Relaxed crystal structures

GaGeO3 (P-31m), relaxed in PBEsol:
{"group": "P-31m", "cell": {"a": 4.975, "c": 5.839}, "sites": [["Ga", "2c", "1/3", "2/3", 0], ["Ge", "2e", 0, 0, 0.2922], ["O", "6k", 0.3395, 0, 0.1881]]}
